Relaxed structures from a DFT study of a free-standing (100) film of 7 cation layers cut from rock salt (Fm-3m) MgO; 3×3 cell, bare, doped with 1 Ca for Mg per 79 Å² cell

They can include metastable forms, forms that only their symmetry keeps from distorting, and reference structures, such as a clean host or a free molecule. Many lattices were held, and may come from another functional. Learned potentials proposed many of the starting structures, and made any amorphous part.

A film (1 Ca, 62 Mg and 63 O atoms), relaxed in r2SCAN+rVV10:
126
Lattice="8.8817 0 0 0 8.8817 0 0 0 27" pbc="T T F"
O 0 0.003 7.007
O 2.96 0.003 7.007
O 5.921 0.003 7.007
Mg 1.48 1.483 7.05
Mg 4.44 1.483 7.05
Mg 7.401 1.483 7.05
O 0 2.963 7.007
O 2.96 2.963 7.006
O 5.921 2.963 7.006
Mg 1.48 4.444 7.05
Mg 4.44 4.444 7.05
Mg 7.401 4.444 7.05
O -0.001 5.924 7.007
O 2.96 5.924 7.006
O 5.921 5.924 7.006
Mg 1.48 7.404 7.05
Mg 4.44 7.404 7.05
Mg 7.401 7.404 7.05
Mg 0 0.003 9.121
Mg 2.961 0.003 9.121
Mg 5.921 0.003 9.121
O 1.48 1.483 9.128
O 4.441 1.483 9.128
O 7.401 1.483 9.128
Mg 0 2.964 9.121
Mg 2.961 2.964 9.12
Mg 5.921 2.964 9.12
O 1.48 4.444 9.128
O 4.441 4.444 9.127
O 7.401 4.444 9.128
Mg 0 5.924 9.121
Mg 2.961 5.924 9.12
Mg 5.921 5.924 9.12
O 1.48 7.405 9.128
O 4.441 7.405 9.128
O 7.401 7.404 9.128
O 0.001 0.003 11.218
O 2.961 0.003 11.218
O 5.922 0.003 11.218
Mg 1.481 1.484 11.22
Mg 4.442 1.484 11.219
Mg 7.402 1.484 11.22
O 0.001 2.964 11.218
O 2.962 2.964 11.218
O 5.922 2.964 11.218
Mg 1.481 4.444 11.219
Mg 4.442 4.444 11.22
Mg 7.402 4.444 11.219
O 0.001 5.924 11.218
O 2.962 5.924 11.218
O 5.922 5.924 11.218
Mg 1.481 7.404 11.22
Mg 4.442 7.404 11.219
Mg 7.402 7.404 11.22
Mg 0.002 0.003 13.311
Mg 2.963 0.003 13.312
Mg 5.922 0.003 13.312
O 1.483 1.485 13.311
O 4.442 1.484 13.312
O 7.402 1.485 13.311
Mg 0.002 2.965 13.312
Mg 2.964 2.965 13.313
Mg 5.921 2.965 13.313
O 1.483 4.444 13.312
O 4.442 4.444 13.314
O 7.402 4.444 13.312
Mg 0.002 5.923 13.312
Mg 2.963 5.923 13.313
Mg 5.921 5.923 13.313
O 1.483 7.404 13.311
O 4.442 7.404 13.312
O 7.402 7.404 13.311
O 0.002 0.004 15.396
O 2.966 0.004 15.404
O 5.921 0.004 15.404
Mg 1.485 1.486 15.4
Mg 4.443 1.488 15.405
Mg 7.402 1.486 15.4
O 0.002 2.967 15.405
O 2.964 2.965 15.41
O 5.923 2.965 15.41
Mg 1.487 4.445 15.405
Mg 4.443 4.445 15.417
Mg 7.4 4.445 15.405
O 0.002 5.922 15.404
O 2.963 5.924 15.41
O 5.923 5.924 15.41
Mg 1.485 7.403 15.4
Mg 4.443 7.401 15.405
Mg 7.402 7.403 15.4
Mg 0.003 0.005 17.48
Mg 2.956 0.004 17.492
Mg 5.932 0.004 17.491
O 1.479 1.481 17.485
O 4.444 1.486 17.5
O 7.409 1.481 17.485
Mg 0.003 2.958 17.492
Mg 2.97 2.971 17.522
Mg 5.918 2.971 17.522
O 1.485 4.445 17.5
O 4.444 4.445 17.518
O 7.403 4.445 17.5
Mg 0.003 5.933 17.491
Mg 2.97 5.919 17.522
Mg 5.918 5.919 17.522
O 1.479 7.41 17.485
O 4.444 7.404 17.5
O 7.409 7.41 17.485
O 0.003 0.005 19.616
O 2.963 0.005 19.605
O 5.926 0.005 19.605
Mg 4.444 1.446 19.554
Mg 1.467 1.469 19.565
Mg 7.421 1.469 19.565
O 0.003 2.964 19.605
Mg 1.444 4.447 19.554
Mg 7.445 4.447 19.554
O 0.003 5.928 19.605
Mg 1.467 7.424 19.565
Mg 4.444 7.447 19.554
Mg 7.422 7.424 19.565
O 2.887 2.889 19.656
O 6.002 2.889 19.655
O 2.886 6.004 19.656
O 6.002 6.004 19.656
Ca 4.444 4.447 19.994

A film (1 Ca, 62 Mg and 63 O atoms), relaxed in r2SCAN+rVV10:
126
Lattice="8.8817 0 0 0 8.8817 0 0 0 26.8" pbc="T T F"
O 2.959 -0.001 6.983
O 8.88 -0.001 6.983
Mg 1.479 1.479 7.027
Mg 4.439 1.479 7.027
Mg 7.4 1.479 7.027
O 2.959 2.96 6.984
O 5.92 2.96 6.984
O 8.88 2.96 6.984
Mg 1.479 4.44 7.027
Mg 4.439 4.44 7.027
Mg 7.4 4.44 7.027
O 2.959 5.92 6.983
O 5.92 5.92 6.983
O 8.88 5.92 6.983
Mg 1.479 7.4 7.026
Mg 4.439 7.4 7.027
Mg 7.4 7.4 7.027
O 5.92 8.881 6.983
O 1.479 1.479 9.106
O 4.439 1.479 9.106
O 7.4 1.479 9.106
Mg 2.959 2.96 9.099
Mg 5.92 2.96 9.099
Mg 8.881 2.96 9.099
O 1.479 4.44 9.106
O 4.439 4.44 9.106
O 7.4 4.44 9.106
Mg 2.959 5.92 9.099
Mg 5.92 5.92 9.099
Mg 8.88 5.92 9.099
O 1.479 7.4 9.105
O 4.44 7.4 9.106
O 7.4 7.4 9.106
Mg 2.959 8.881 9.099
Mg 5.92 8.88 9.099
Mg 8.88 8.881 9.099
Mg 1.48 1.48 11.199
Mg 4.438 1.477 11.198
Mg 7.403 1.477 11.198
O 0 2.96 11.198
O 2.959 2.96 11.198
O 5.92 2.96 11.197
Mg 1.48 4.44 11.2
Mg 4.438 4.442 11.198
Mg 7.403 4.442 11.198
O 0 5.921 11.196
O 2.959 5.921 11.196
O 5.92 5.921 11.198
Mg 1.48 7.4 11.195
Mg 4.44 7.401 11.2
Mg 7.401 7.401 11.2
O 0 8.88 11.196
O 2.959 8.88 11.196
O 5.92 8.88 11.198
O 1.48 1.481 13.298
O 4.434 1.473 13.289
O 7.408 1.473 13.289
Mg 0.001 2.96 13.295
Mg 2.96 2.96 13.295
Mg 5.921 2.96 13.278
O 1.48 4.439 13.298
O 4.434 4.446 13.289
O 7.408 4.446 13.289
Mg 0.003 5.923 13.292
Mg 2.958 5.923 13.292
Mg 5.921 5.921 13.295
O 1.48 7.401 13.288
O 4.442 7.401 13.298
O 7.4 7.401 13.298
Mg 0.003 8.878 13.292
Mg 2.958 8.878 13.292
Mg 5.921 8.88 13.295
O 5.922 2.96 15.306
O 5.922 0.001 15.403
Mg 1.481 1.475 15.398
Mg 4.427 1.465 15.38
Mg 7.417 1.465 15.38
O 2.963 2.96 15.403
O 8.88 2.96 15.403
Mg 1.481 4.445 15.398
Mg 4.427 4.454 15.38
Mg 7.416 4.454 15.38
O 0.008 5.927 15.389
O 2.954 5.927 15.389
O 5.922 5.918 15.403
Mg 1.481 7.401 15.385
Mg 4.437 7.401 15.398
Mg 7.407 7.401 15.398
O 0.008 8.874 15.389
O 2.954 8.873 15.389
O 4.366 1.403 17.511
O 7.479 1.403 17.511
O 1.481 1.476 17.501
Mg 0.025 2.96 17.511
Mg 2.938 2.96 17.511
Ca 5.922 2.959 17.544
O 1.481 4.443 17.501
O 4.366 4.516 17.511
O 7.479 4.516 17.511
Mg 0.015 5.934 17.51
Mg 2.947 5.935 17.51
Mg 5.922 5.944 17.511
O 1.481 7.4 17.507
O 4.438 7.4 17.501
O 7.406 7.4 17.501
Mg 0.016 8.866 17.51
Mg 2.947 8.866 17.51
Mg 5.922 8.857 17.511
Mg 1.482 1.475 19.585
Mg 4.421 1.458 19.638
Mg 7.424 1.459 19.638
O 0.004 2.959 19.629
O 2.959 2.959 19.629
Mg 1.482 4.444 19.585
Mg 4.422 4.461 19.638
Mg 7.423 4.46 19.638
O 5.922 5.923 19.629
Mg 1.482 7.4 19.617
Mg 4.437 7.4 19.585
Mg 7.407 7.4 19.585
O 5.922 8.878 19.629
O 0.009 5.928 19.654
O 2.954 5.928 19.654
O 0.009 8.873 19.654
O 2.954 8.873 19.654
O 5.923 2.96 19.817

A film (1 Ca, 62 Mg and 63 O atoms), relaxed in r2SCAN+rVV10:
126
Lattice="8.8817 0 0 0 8.8817 0 0 0 26.7" pbc="T T F"
O 0.008 2.958 7.015
O 2.967 2.958 7.015
O 5.929 2.958 7.011
O 0.009 5.92 7.012
O 2.967 5.92 7.013
O 5.929 5.92 7.015
O 0.009 8.878 7.012
O 2.967 8.878 7.012
O 5.929 8.879 7.015
Mg 1.488 1.478 7.06
Mg 4.446 1.475 7.056
Mg 7.412 1.475 7.056
Mg 1.488 4.438 7.06
Mg 4.446 4.441 7.056
Mg 7.411 4.441 7.056
Mg 1.488 7.399 7.052
Mg 4.449 7.399 7.06
Mg 7.408 7.399 7.06
O 1.488 1.479 9.142
O 4.441 1.471 9.131
O 7.417 1.47 9.131
Mg 0.008 2.958 9.132
Mg 2.967 2.958 9.132
Mg 5.928 2.958 9.11
O 1.488 4.437 9.142
O 4.441 4.446 9.131
O 7.416 4.446 9.131
Mg 0.011 5.922 9.128
Mg 2.965 5.922 9.128
Mg 5.928 5.92 9.132
O 1.488 7.399 9.13
O 4.45 7.399 9.142
O 7.408 7.399 9.142
Mg 0.011 8.876 9.128
Mg 2.965 8.876 9.128
Mg 5.928 8.879 9.132
O 5.93 2.958 11.131
O 5.929 -0.001 11.243
Mg 1.488 1.473 11.241
Mg 4.432 1.462 11.219
Mg 7.427 1.461 11.219
O 0.007 2.958 11.243
O 2.97 2.958 11.243
Mg 1.488 4.444 11.241
Mg 4.432 4.455 11.219
Mg 7.427 4.456 11.219
O 0.016 5.927 11.229
O 2.961 5.927 11.23
O 5.929 5.918 11.243
Mg 1.489 7.399 11.228
Mg 4.444 7.399 11.241
Mg 7.414 7.399 11.241
O 0.016 8.871 11.229
O 2.961 8.872 11.23
O 4.372 1.401 13.35
O 7.488 1.401 13.35
O 1.489 1.476 13.35
Mg 0.035 2.959 13.35
Mg 2.943 2.959 13.35
Ca 5.93 2.959 13.35
O 1.489 4.441 13.35
O 4.372 4.516 13.35
Mg 2.954 5.934 13.35
O 4.447 7.4 13.35
O 7.413 7.399 13.35
Mg 0.024 8.864 13.35
Mg 5.93 8.853 13.35
O 7.488 4.516 13.35
Mg 0.024 5.935 13.35
Mg 5.93 5.946 13.35
O 1.489 7.399 13.35
Mg 2.954 8.865 13.35
O 5.929 0 15.457
Mg 1.489 1.474 15.459
Mg 4.433 1.462 15.481
Mg 7.427 1.461 15.481
O 0.007 2.959 15.457
O 2.97 2.959 15.457
Mg 1.488 4.444 15.459
Mg 4.433 4.456 15.481
Mg 7.427 4.457 15.481
O 0.016 5.928 15.471
O 2.961 5.927 15.47
O 5.929 5.918 15.457
Mg 1.489 7.4 15.472
Mg 4.444 7.4 15.459
Mg 7.414 7.4 15.459
O 0.016 8.872 15.471
O 2.961 8.872 15.47
O 5.93 2.959 15.569
O 1.488 1.48 17.558
O 4.441 1.472 17.569
O 7.417 1.471 17.569
Mg 0.009 2.959 17.568
Mg 2.968 2.959 17.568
Mg 5.929 2.959 17.59
O 1.488 4.438 17.558
O 4.441 4.447 17.569
O 7.417 4.447 17.569
Mg 0.011 5.923 17.572
Mg 2.965 5.923 17.572
Mg 5.929 5.921 17.568
O 1.488 7.4 17.57
O 4.45 7.4 17.558
O 7.408 7.4 17.558
Mg 0.011 8.877 17.572
Mg 2.965 8.878 17.572
Mg 5.929 8.88 17.568
Mg 1.488 1.48 19.64
Mg 4.446 1.477 19.644
Mg 7.412 1.477 19.644
Mg 1.488 4.439 19.64
Mg 4.446 4.443 19.644
Mg 7.412 4.442 19.644
Mg 1.488 7.4 19.648
Mg 4.449 7.4 19.64
Mg 7.409 7.4 19.64
O 0.009 2.959 19.685
O 2.967 2.96 19.684
O 5.929 2.959 19.689
O 0.009 5.921 19.688
O 2.967 5.921 19.687
O 5.929 5.921 19.685
O 0.009 8.879 19.688
O 2.967 8.88 19.687
O 5.929 8.88 19.685
